Crystal record: NbV5IrAu (Pmm2)

NbV5IrAu was derived from V6IrAu (Pm-3; itself a constructed crystal) by replacing 16.7% of the V by Nb in an ordered pattern.

Our DFT code relaxed the cell in r2SCAN, with our DFT code's soft PAW datasets, plane waves to 500 eV, Gaussian smearing of 0.1 eV. That geometry also served for LDA (VASP). A copy was also relaxed with the machine-learned potential PET-OMat-S.

Computing times, on virtual CPUs of a shared AMD EPYC server
Method | k-points | One run
r2SCAN (our DFT code) | 8×8×8 | 2.7 min on 1 CPU
LDA (VASP) | 8×8×8 | not given
PET-OMat-S | n/a | under 1 s on 1 CPU
One run is the wall time to compute the 8-atom cell from scratch, at fixed geometry with those k-points, plus any analysis of its bands, orbitals and charges, which differs between methods.

The density of states is a broadened average over interpolated bands, and can be 20% or more from the value at the Fermi level itself.

Property | Method and value
Formation energy (eV/atom) | r2SCAN gives −0.278, PET-OMat-S gives −0.232
Volume per atom (Å³) | r2SCAN gives 14.43, PET-OMat-S gives 14.68
Bulk modulus (GPa) | r2SCAN gives 225, PET-OMat-S gives 201
Density of states within 0.4 eV of E_F (states/eV per atom) | r2SCAN gives 1.02, LDA gives 1.13
Shear modulus (GPa) | r2SCAN gives 101, PET-OMat-S gives 83
Debye temperature from elasticity (K) | r2SCAN gives 422, PET-OMat-S gives 384

It has no band gap in r2SCAN, and the states at the Fermi level are mainly V d.

At 0 K, PBEsol in our DFT code finds no imaginary vibration at the zone centre. Its r2SCAN energy of mixing from V6IrAu and Nb6IrAu in the Pm-3 structure is +35 meV/atom.

data_NbV5IrAu
_symmetry_space_group_name_H-M 'Pmm2'
_symmetry_Int_Tables_number 25
_cell_length_a 4.862
_cell_length_b 4.867
_cell_length_c 4.877
_cell_angle_alpha 90
_cell_angle_beta 90
_cell_angle_gamma 90
loop_
_atom_site_label
_atom_site_fract_x
_atom_site_fract_y
_atom_site_fract_z
Nb1 0.5 0 0.7559
V1 0.5 0 0.2457
V2 0 0.2461 0.4969
V3 0.2405 0.5 0.0028
Ir1 0 0 0.0066
Au1 0.5 0.5 0.4924